Relaxed structures from a DFT study of gaseous IrHF3; name: trifluorohydridoiridium

They can include metastable forms and fragments. An ion may have rearranged or come apart. Learned potentials proposed many of the starting structures.

The neutral form of IrHF3 (3 F, 1 H and 1 Ir atoms, doublet), relaxed in ωB97X-D3(BJ):
5
pbc="F F F"
Ir -0.223 0.12 0.079
H 0.396 -0.877 -0.884
F 1.085 1.431 -0.117
F 0.656 -0.496 1.601
F -1.914 -0.179 -0.679

The cation of IrHF3 (3 F, 1 H and 1 Ir atoms, charge +1, singlet), relaxed in ωB97X-D3(BJ):
5
pbc="F F F"
Ir 0.193 -0.152 0.009
H -0.999 0.79 -0.053
F 0.585 0.079 -1.714
F 1.027 0.823 1.246
F -0.806 -1.539 0.511

The anion of IrHF3 (3 F, 1 H and 1 Ir atoms, charge -1, triplet), relaxed in ωB97X-D3(BJ):
5
pbc="F F F"
Ir -0.003 0.002 -0.074
H -0.079 0.045 -1.676
F 1.696 0.791 -0.157
F 0.091 -0.052 1.948
F -1.704 -0.786 -0.041
